Relaxed structures from a DFT study of these cases:
- H2 adsorbed on Cu2O(100) with 5.6 bridging OH per nm² (a model of copper's native oxide), carrying the product of RuCp2 → C10H9Ru* + H* (by C-H scission, and then H2O leaves to the gas, taking the surface's OH with it)
- the reaction Ru(C5H5)(C5H4)* + H2 → RuH(C5H4)* + CpH on Cu2O(100) with 5.6 bridging OH per nm² (a model of copper's native oxide), carrying the product of RuCp2 → C10H9Ru* + H* (by C-H scission, and then H2O leaves to the gas, taking the surface's OH with it)

They can include metastable forms and reference structures, such as a clean host or a free molecule. Learned potentials proposed many of the starting structures, and made any amorphous part.

A slab (C10Cu64H26O39Ru), relaxed in r2SCAN+rVV10 with the first 56 atoms held:
140
Lattice="11.9648 0 0 0 11.9648 0 0 0 30" pbc="T T F"
H 2.984 0.804 6.008
H 8.967 0.816 6.012
H 5.975 3.802 6.002
H 11.955 3.81 6.005
H 2.991 6.791 6.003
H 8.97 6.787 6
H -0.001 9.783 6.015
H 5.982 9.79 6.003
O 5.976 2.989 6.521
O 11.957 2.994 6.521
O 2.989 5.976 6.522
O 8.971 5.975 6.521
O 5.98 8.975 6.521
O 11.962 8.967 6.53
O 2.984 11.954 6.526
O 8.966 11.963 6.525
Cu 1.565 0.014 7.71
Cu 4.402 0.014 7.711
Cu 7.549 0.019 7.712
Cu 10.384 0.017 7.71
Cu 1.411 3.013 7.706
Cu 4.558 3.011 7.706
Cu 7.394 3.013 7.707
Cu 10.54 3.014 7.707
Cu 1.57 6.001 7.706
Cu 4.406 5.999 7.708
Cu 7.552 5.999 7.706
Cu 10.388 6.001 7.708
Cu 1.416 8.988 7.714
Cu 4.563 8.997 7.706
Cu 7.397 8.995 7.708
Cu 10.542 8.988 7.713
O 5.975 0.001 8.656
O 2.984 2.988 8.651
O 8.967 2.99 8.653
O 5.98 5.982 8.652
O 11.962 5.983 8.652
O 2.992 8.972 8.655
O 8.968 8.971 8.656
O 11.957 11.963 8.655
Cu 2.983 1.487 9.714
Cu 5.978 1.505 9.71
Cu 8.969 1.488 9.714
Cu 11.958 1.503 9.708
Cu 2.985 4.491 9.708
Cu 5.98 4.481 9.716
Cu 8.97 4.493 9.71
Cu 11.96 4.482 9.714
Cu 2.989 7.469 9.715
Cu 5.978 7.486 9.708
Cu 8.969 7.469 9.718
Cu 11.961 7.485 9.71
Cu 2.986 10.476 9.71
Cu 5.977 10.464 9.718
Cu 8.969 10.476 9.71
Cu 11.958 10.46 9.715
O 0.034 2.985 10.789
O 5.961 2.99 10.794
O 3.005 5.979 10.785
O 8.871 5.977 10.781
O 0.071 8.971 10.798
O 5.93 8.972 10.795
O 2.966 11.962 10.784
O 9.019 11.962 10.792
Cu 7.506 0.003 11.837
Cu 10.493 2.96 11.846
Cu 1.469 5.986 11.803
Cu 10.391 5.956 11.799
Cu 7.46 8.973 11.819
Cu 10.509 8.963 11.824
Cu 4.477 11.963 11.825
Cu 1.525 3.034 11.873
Cu 7.469 2.97 11.85
Cu 4.485 3.057 11.892
Cu 4.462 5.988 11.913
Cu 7.406 5.974 11.892
Cu 1.539 8.895 11.923
Cu 4.475 8.887 11.928
Cu 1.504 11.918 11.892
Cu 10.512 11.926 11.877
O 11.904 5.94 12.826
O 5.984 0.017 12.87
O 8.985 2.946 12.897
O 8.984 8.967 12.853
O 3 3.151 12.97
O 5.94 5.981 13.006
O 3.009 8.802 13.038
O 0.029 11.878 12.98
Cu 3.053 1.515 13.793
Cu 11.919 4.359 13.775
Cu 8.994 4.528 13.834
Cu 2.831 4.857 13.759
Cu 8.997 7.387 13.804
Cu 11.833 7.507 13.785
Cu 6.136 10.424 13.826
Cu 3.093 10.481 13.782
Cu 9.028 10.53 13.824
Cu 9.028 1.378 13.852
Cu 0.04 1.516 13.875
Cu 6.05 1.568 13.851
Cu 6.096 4.383 13.896
Cu 6.145 7.571 13.896
Cu 11.939 10.292 13.911
Cu 2.845 7.263 14.112
O 3.085 0.019 14.872
O 11.944 2.973 15.01
O 8.982 5.967 15.002
O 6.287 9.027 15.027
O 9.027 11.926 15.043
O 6.107 2.955 15.07
O 11.784 8.849 15.058
H 3.872 0.033 15.43
C 2.701 5.876 15.422
H 7.166 9.038 15.429
H 6.947 2.925 15.545
H 0.793 3.033 15.526
H 9.797 5.975 15.518
H 9.858 11.922 15.534
H 0.607 8.7 15.607
H 0.493 5.94 15.896
H 4.844 5.603 16.062
H 2.021 10.068 16.053
C 1.504 5.78 16.249
C 3.798 5.603 16.335
H 4.629 9.466 16.394
H 7.272 6.558 16.767
C 2.437 9.53 16.894
Ru 2.748 7.348 17.136
C 3.828 9.264 17.092
H 6.75 6.822 17.232
C 3.284 5.301 17.627
C 1.862 5.409 17.575
C 1.723 9.069 18.038
H 0.657 9.138 18.192
H 1.181 5.245 18.397
C 3.974 8.651 18.369
H 3.868 5.04 18.498
H 4.903 8.328 18.814
C 2.674 8.52 18.951
H 2.451 8.087 19.915

A slab (C10Cu64H26O39Ru), relaxed in r2SCAN+rVV10 with the first 56 atoms held:
140
Lattice="11.9648 0 0 0 11.9648 0 0 0 30" pbc="T T F"
H 2.984 0.804 6.008
H 8.967 0.816 6.012
H 5.975 3.802 6.002
H 11.955 3.81 6.005
H 2.991 6.791 6.003
H 8.97 6.787 6
H -0.001 9.783 6.015
H 5.982 9.79 6.003
O 5.976 2.989 6.521
O 11.957 2.994 6.521
O 2.989 5.976 6.522
O 8.971 5.975 6.521
O 5.98 8.975 6.521
O 11.962 8.967 6.53
O 2.984 11.954 6.526
O 8.966 11.963 6.525
Cu 1.565 0.014 7.71
Cu 4.402 0.014 7.711
Cu 7.549 0.019 7.712
Cu 10.384 0.017 7.71
Cu 1.411 3.013 7.706
Cu 4.558 3.011 7.706
Cu 7.394 3.013 7.707
Cu 10.54 3.014 7.707
Cu 1.57 6.001 7.706
Cu 4.406 5.999 7.708
Cu 7.552 5.999 7.706
Cu 10.388 6.001 7.708
Cu 1.416 8.988 7.714
Cu 4.563 8.997 7.706
Cu 7.397 8.995 7.708
Cu 10.542 8.988 7.713
O 5.975 0.001 8.656
O 2.984 2.988 8.651
O 8.967 2.99 8.653
O 5.98 5.982 8.652
O 11.962 5.983 8.652
O 2.992 8.972 8.655
O 8.968 8.971 8.656
O 11.957 11.963 8.655
Cu 2.983 1.487 9.714
Cu 5.978 1.505 9.71
Cu 8.969 1.488 9.714
Cu 11.958 1.503 9.708
Cu 2.985 4.491 9.708
Cu 5.98 4.481 9.716
Cu 8.97 4.493 9.71
Cu 11.96 4.482 9.714
Cu 2.989 7.469 9.715
Cu 5.978 7.486 9.708
Cu 8.969 7.469 9.718
Cu 11.961 7.485 9.71
Cu 2.986 10.476 9.71
Cu 5.977 10.464 9.718
Cu 8.969 10.476 9.71
Cu 11.958 10.46 9.715
O 0.034 2.985 10.789
O 5.961 2.989 10.794
O 3.003 5.979 10.786
O 8.874 5.977 10.781
O 0.074 8.971 10.797
O 5.932 8.972 10.795
O 2.966 11.962 10.784
O 9.015 11.963 10.793
Cu 10.494 2.961 11.846
Cu 1.47 5.985 11.807
Cu 10.393 5.954 11.801
Cu 7.464 8.972 11.817
Cu 10.512 8.962 11.822
Cu 4.476 11.957 11.827
Cu 7.502 11.963 11.839
Cu 1.525 3.037 11.874
Cu 7.468 2.969 11.85
Cu 4.484 3.058 11.891
Cu 4.462 5.993 11.909
Cu 7.406 5.976 11.889
Cu 1.541 8.895 11.923
Cu 4.478 8.89 11.929
Cu 1.502 11.92 11.889
Cu 10.51 11.928 11.874
O 11.905 5.936 12.829
O 5.981 0.003 12.875
O 8.984 2.947 12.897
O 8.988 8.965 12.851
O 3.001 3.157 12.97
O 5.94 5.986 13.002
O 3.011 8.806 13.038
O 0.027 11.88 12.977
Cu 3.045 1.52 13.791
Cu 6.043 1.56 13.846
Cu 11.92 4.357 13.781
Cu 8.983 4.528 13.835
Cu 2.849 4.862 13.766
Cu 8.991 7.385 13.803
Cu 11.828 7.503 13.786
Cu 6.147 10.409 13.829
Cu 3.079 10.485 13.783
Cu 9.033 10.529 13.821
Cu 9.028 1.378 13.851
Cu 0.041 1.518 13.874
Cu 6.088 4.384 13.887
Cu 6.158 7.57 13.901
Cu 11.935 10.292 13.906
Cu 2.864 7.27 14.118
O 3.065 0.024 14.87
O 11.949 2.971 15.014
O 8.951 5.967 15.001
O 6.32 9.019 15.039
O 9.031 11.925 15.04
O 6.098 2.953 15.059
O 11.778 8.85 15.054
H 3.846 0.037 15.437
C 2.726 5.882 15.428
H 7.212 9.038 15.411
H 6.938 2.924 15.533
H 0.802 3.029 15.525
H 9.753 5.974 15.536
H 9.864 11.922 15.53
H 0.6 8.701 15.604
H 0.516 5.95 15.888
H 4.867 5.625 16.083
H 1.941 10.095 16.079
C 1.525 5.798 16.25
H 4.575 9.53 16.283
C 3.819 5.626 16.351
C 2.408 9.561 16.895
C 3.812 9.316 17.018
Ru 2.767 7.382 17.121
C 3.299 5.343 17.644
C 1.876 5.448 17.583
C 1.765 9.088 18.075
C 4.037 8.705 18.284
H 0.708 9.14 18.286
H 1.192 5.296 18.404
H 3.877 5.098 18.522
H 4.994 8.393 18.674
C 2.773 8.554 18.936
H 2.609 8.116 19.908
H 5.245 7.031 21.303
H 4.983 7.696 21.503

A slab (C10Cu64H24O39Ru), relaxed in r2SCAN+rVV10 with the first 56 atoms held:
138
Lattice="11.9648 0 0 0 11.9648 0 0 0 30" pbc="T T F"
H 2.984 0.804 6.008
H 8.967 0.816 6.012
H 5.975 3.802 6.002
H 11.955 3.81 6.005
H 2.991 6.791 6.003
H 8.97 6.787 6
H -0.001 9.783 6.015
H 5.982 9.79 6.003
O 5.976 2.989 6.521
O 11.957 2.994 6.521
O 2.989 5.976 6.522
O 8.971 5.975 6.521
O 5.98 8.975 6.521
O 11.962 8.967 6.53
O 2.984 11.954 6.526
O 8.966 11.963 6.525
Cu 1.565 0.014 7.71
Cu 4.402 0.014 7.711
Cu 7.549 0.019 7.712
Cu 10.384 0.017 7.71
Cu 1.411 3.013 7.706
Cu 4.558 3.011 7.706
Cu 7.394 3.013 7.707
Cu 10.54 3.014 7.707
Cu 1.57 6.001 7.706
Cu 4.406 5.999 7.708
Cu 7.552 5.999 7.706
Cu 10.388 6.001 7.708
Cu 1.416 8.988 7.714
Cu 4.563 8.997 7.706
Cu 7.397 8.995 7.708
Cu 10.542 8.988 7.713
O 5.975 0.001 8.656
O 2.984 2.988 8.651
O 8.967 2.99 8.653
O 5.98 5.982 8.652
O 11.962 5.983 8.652
O 2.992 8.972 8.655
O 8.968 8.971 8.656
O 11.957 11.963 8.655
Cu 2.983 1.487 9.714
Cu 5.978 1.505 9.71
Cu 8.969 1.488 9.714
Cu 11.958 1.503 9.708
Cu 2.985 4.491 9.708
Cu 5.98 4.481 9.716
Cu 8.97 4.493 9.71
Cu 11.96 4.482 9.714
Cu 2.989 7.469 9.715
Cu 5.978 7.486 9.708
Cu 8.969 7.469 9.718
Cu 11.961 7.485 9.71
Cu 2.986 10.476 9.71
Cu 5.977 10.464 9.718
Cu 8.969 10.476 9.71
Cu 11.958 10.46 9.715
O 0.035 2.985 10.789
O 5.962 2.989 10.794
O 3.005 5.979 10.785
O 8.873 5.977 10.781
O 0.078 8.971 10.796
O 5.933 8.972 10.795
O 2.965 11.962 10.784
O 9.013 11.963 10.793
Cu 10.495 2.961 11.847
Cu 1.471 5.985 11.806
Cu 10.393 5.954 11.8
Cu 7.466 8.972 11.814
Cu 10.515 8.962 11.82
Cu 4.473 11.956 11.829
Cu 7.5 11.963 11.84
Cu 1.527 3.04 11.873
Cu 7.469 2.968 11.85
Cu 4.485 3.059 11.892
Cu 4.463 5.992 11.91
Cu 7.406 5.974 11.89
Cu 1.545 8.895 11.923
Cu 4.481 8.892 11.931
Cu 1.5 11.922 11.888
Cu 10.508 11.929 11.874
O 11.906 5.937 12.827
O 8.991 8.964 12.848
O 5.979 0.001 12.876
O 8.985 2.946 12.897
O 3.002 3.161 12.971
O 5.94 5.982 13.004
O 3.014 8.808 13.039
O 0.026 11.883 12.977
Cu 3.036 1.523 13.791
Cu 6.045 1.557 13.848
Cu 11.922 4.36 13.782
Cu 8.985 4.527 13.835
Cu 2.844 4.863 13.77
Cu 8.996 7.384 13.8
Cu 11.83 7.505 13.782
Cu 6.159 10.408 13.827
Cu 3.064 10.487 13.784
Cu 9.038 10.528 13.818
Cu 9.031 1.377 13.851
Cu 0.042 1.521 13.874
Cu 6.091 4.381 13.889
Cu 6.167 7.566 13.901
Cu 11.939 10.293 13.904
Cu 2.871 7.27 14.117
O 3.043 0.026 14.871
O 11.95 2.974 15.015
O 8.955 5.967 15
O 6.34 9.016 15.035
O 9.036 11.923 15.039
O 6.102 2.95 15.061
O 11.783 8.851 15.052
H 3.819 0.037 15.445
C 2.721 5.886 15.43
H 7.234 9.035 15.402
H 6.943 2.921 15.533
H 0.802 3.032 15.527
H 9.758 5.973 15.535
H 9.869 11.92 15.528
H 0.606 8.704 15.602
H 0.512 5.994 15.885
H 4.855 5.595 16.092
H 1.895 10.111 16.124
H 4.54 9.557 16.183
C 1.518 5.828 16.251
C 3.807 5.617 16.358
C 2.407 9.574 16.91
C 3.817 9.336 16.954
Ru 2.787 7.396 17.115
C 1.859 5.481 17.587
C 3.28 5.351 17.652
C 1.834 9.099 18.125
C 4.117 8.725 18.205
H 1.171 5.348 18.408
H 0.79 9.143 18.394
H 3.853 5.103 18.533
H 5.096 8.419 18.539
C 2.892 8.57 18.926
H 2.784 8.13 19.906

A slab (C10Cu64H24O39Ru), relaxed in r2SCAN+rVV10 with the first 56 atoms held:
138
Lattice="11.9648 0 0 0 11.9648 0 0 0 30" pbc="T T F"
H 2.984 0.804 6.008
H 8.967 0.816 6.012
H 5.975 3.802 6.002
H 11.955 3.81 6.005
H 2.991 6.791 6.003
H 8.97 6.787 6
H -0.001 9.783 6.015
H 5.982 9.79 6.003
O 5.976 2.989 6.521
O 11.957 2.994 6.521
O 2.989 5.976 6.522
O 8.971 5.975 6.521
O 5.98 8.975 6.521
O 11.962 8.967 6.53
O 2.984 11.954 6.526
O 8.966 11.963 6.525
Cu 1.565 0.014 7.71
Cu 4.402 0.014 7.711
Cu 7.549 0.019 7.712
Cu 10.384 0.017 7.71
Cu 1.411 3.013 7.706
Cu 4.558 3.011 7.706
Cu 7.394 3.013 7.707
Cu 10.54 3.014 7.707
Cu 1.57 6.001 7.706
Cu 4.406 5.999 7.708
Cu 7.552 5.999 7.706
Cu 10.388 6.001 7.708
Cu 1.416 8.988 7.714
Cu 4.563 8.997 7.706
Cu 7.397 8.995 7.708
Cu 10.542 8.988 7.713
O 5.975 0.001 8.656
O 2.984 2.988 8.651
O 8.967 2.99 8.653
O 5.98 5.982 8.652
O 11.962 5.983 8.652
O 2.992 8.972 8.655
O 8.968 8.971 8.656
O 11.957 11.963 8.655
Cu 2.983 1.487 9.714
Cu 5.978 1.505 9.71
Cu 8.969 1.488 9.714
Cu 11.958 1.503 9.708
Cu 2.985 4.491 9.708
Cu 5.98 4.481 9.716
Cu 8.97 4.493 9.71
Cu 11.96 4.482 9.714
Cu 2.989 7.469 9.715
Cu 5.978 7.486 9.708
Cu 8.969 7.469 9.718
Cu 11.961 7.485 9.71
Cu 2.986 10.476 9.71
Cu 5.977 10.464 9.718
Cu 8.969 10.476 9.71
Cu 11.958 10.46 9.715
O 0.032 2.987 10.789
O 5.967 2.989 10.793
O 3.01 5.979 10.786
O 8.869 5.977 10.781
O 0.097 8.971 10.794
O 5.941 8.972 10.797
O 2.965 11.962 10.785
O 8.981 11.963 10.794
Cu 10.492 2.969 11.848
Cu 1.474 5.99 11.803
Cu 10.393 5.96 11.795
Cu 7.479 8.971 11.812
Cu 10.534 8.97 11.816
Cu 1.528 3.042 11.868
Cu 7.471 2.969 11.853
Cu 4.493 3.052 11.89
Cu 4.462 5.993 11.918
Cu 7.405 5.977 11.894
Cu 1.569 8.889 11.915
Cu 4.494 8.9 11.938
Cu 1.483 11.943 11.867
Cu 4.454 11.941 11.857
Cu 10.485 11.942 11.861
Cu 7.473 11.958 11.851
O 11.906 5.955 12.822
O 9.01 8.969 12.841
O 8.984 2.954 12.902
O 5.958 11.943 12.904
O 3.008 3.15 12.963
O 5.941 5.986 13.011
O 3.031 8.809 13.046
O 0.005 11.922 12.956
Cu 2.94 1.519 13.794
Cu 11.93 4.386 13.789
Cu 9.002 4.538 13.835
Cu 2.823 4.847 13.766
Cu 9.033 7.391 13.796
Cu 11.872 7.532 13.769
Cu 6.227 10.394 13.848
Cu 2.91 10.501 13.771
Cu 9.066 10.533 13.811
Cu 9.046 1.383 13.851
Cu 6.059 1.542 13.858
Cu 0.033 1.557 13.865
Cu 6.116 4.38 13.884
Cu 6.211 7.561 13.913
Cu 0.039 10.33 13.884
Cu 2.916 7.25 14.104
O 2.837 0.031 14.879
O 11.945 3.002 15.022
O 8.999 5.978 15
O 11.89 8.884 15.033
O 6.445 9.001 15.049
O 9.075 11.925 15.036
O 6.136 2.948 15.053
C 2.722 5.868 15.424
H 7.359 9.01 15.364
H 3.575 0.02 15.501
H 6.981 2.916 15.519
H 0.796 3.05 15.535
H 9.81 5.973 15.523
H 9.914 11.927 15.514
H 0.728 8.738 15.559
H 4.245 9.658 15.696
H 0.535 6.178 15.891
H 4.826 5.384 16.08
C 1.525 5.933 16.253
C 3.787 5.513 16.351
C 3.829 9.366 16.649
H 1.717 10.101 16.558
Ru 2.953 7.391 17.072
C 2.483 9.556 17.092
C 1.844 5.585 17.595
H 5.6 8.45 17.641
C 3.246 5.32 17.653
C 4.559 8.725 17.689
H 1.152 5.529 18.422
C 2.379 9.02 18.409
H 3.8 5.033 18.534
C 3.662 8.51 18.78
H 1.491 9.015 19.024
H 3.907 8.04 19.72

A slab (C5Cu64H20O39Ru), relaxed in r2SCAN+rVV10 with the first 56 atoms held:
129
Lattice="11.9648 0 0 0 11.9648 0 0 0 30" pbc="T T F"
H 2.984 0.804 6.008
H 8.967 0.816 6.012
H 5.975 3.802 6.002
H 11.955 3.81 6.005
H 2.991 6.791 6.003
H 8.97 6.787 6
H -0.001 9.783 6.015
H 5.982 9.79 6.003
O 5.976 2.989 6.521
O 11.957 2.994 6.521
O 2.989 5.976 6.522
O 8.971 5.975 6.521
O 5.98 8.975 6.521
O 11.962 8.967 6.53
O 2.984 11.954 6.526
O 8.966 11.963 6.525
Cu 1.565 0.014 7.71
Cu 4.402 0.014 7.711
Cu 7.549 0.019 7.712
Cu 10.384 0.017 7.71
Cu 1.411 3.013 7.706
Cu 4.558 3.011 7.706
Cu 7.394 3.013 7.707
Cu 10.54 3.014 7.707
Cu 1.57 6.001 7.706
Cu 4.406 5.999 7.708
Cu 7.552 5.999 7.706
Cu 10.388 6.001 7.708
Cu 1.416 8.988 7.714
Cu 4.563 8.997 7.706
Cu 7.397 8.995 7.708
Cu 10.542 8.988 7.713
O 5.975 0.001 8.656
O 2.984 2.988 8.651
O 8.967 2.99 8.653
O 5.98 5.982 8.652
O 11.962 5.983 8.652
O 2.992 8.972 8.655
O 8.968 8.971 8.656
O 11.957 11.963 8.655
Cu 2.983 1.487 9.714
Cu 5.978 1.505 9.71
Cu 8.969 1.488 9.714
Cu 11.958 1.503 9.708
Cu 2.985 4.491 9.708
Cu 5.98 4.481 9.716
Cu 8.97 4.493 9.71
Cu 11.96 4.482 9.714
Cu 2.989 7.469 9.715
Cu 5.978 7.486 9.708
Cu 8.969 7.469 9.718
Cu 11.961 7.485 9.71
Cu 2.986 10.476 9.71
Cu 5.977 10.464 9.718
Cu 8.969 10.476 9.71
Cu 11.958 10.46 9.715
O 2.999 0.001 10.791
O 0.095 2.994 10.792
O 5.92 2.987 10.795
O 2.98 5.976 10.78
O 8.999 5.978 10.785
O 5.995 8.969 10.798
O 11.956 8.97 10.79
O 8.903 11.962 10.789
Cu 1.451 0.041 11.776
Cu 10.42 0.015 11.823
Cu 7.467 2.968 11.797
Cu 10.536 2.992 11.82
Cu 4.502 5.988 11.819
Cu 7.495 5.994 11.834
Cu 1.563 3.076 11.918
Cu 4.468 3.058 11.937
Cu 1.518 6.029 11.907
Cu 10.486 6.002 11.862
Cu 1.493 9.027 11.857
Cu 4.49 8.993 11.853
Cu 7.466 8.962 11.903
Cu 10.478 8.986 11.884
Cu 4.496 11.928 11.851
Cu 7.427 11.905 11.89
O 8.999 2.976 12.825
O 11.932 0.044 12.857
O 6 6 12.89
O 2.992 8.998 12.891
O 11.96 6.044 12.953
O 8.979 8.978 12.954
O 5.94 11.809 12.978
O 3.014 3.186 13.067
Cu 2.916 1.455 13.716
Cu 6.167 4.351 13.713
Cu 3.144 7.254 13.665
Cu 9.015 1.424 13.814
Cu 6.058 1.46 13.836
Cu 0.045 1.61 13.824
Cu 8.986 4.539 13.795
Cu 0.029 10.453 13.828
Cu 0.03 4.461 13.88
Cu 3.04 4.872 13.918
Cu 8.977 7.39 13.868
Cu 0.083 7.636 13.865
Cu 6.072 7.577 13.865
Cu 9.013 10.557 13.89
Cu 6.093 10.278 13.988
Cu 3.369 9.888 14.561
O 2.779 11.818 14.609
O 6.168 2.942 14.927
O 9.009 0.038 15.042
O 0.033 3.019 15.033
O 8.943 5.939 15.013
O 0.171 9.061 15.04
O 6.189 8.884 15.255
H 7.003 2.912 15.411
C 3.382 6.083 15.385
H 1.066 9.108 15.414
H 2.869 0.052 15.547
H 9.833 0.05 15.544
H 0.861 3.018 15.529
H 9.751 5.926 15.542
H 5.496 5.309 15.704
H 7.024 8.712 15.708
Ru 4.285 7.973 15.906
C 4.645 5.853 16.094
H 3.642 9.638 16.111
H 1.525 7.098 16.173
C 2.551 6.802 16.342
C 4.585 6.435 17.387
C 3.297 7.046 17.537
H 5.376 6.428 18.123
H 2.941 7.581 18.405
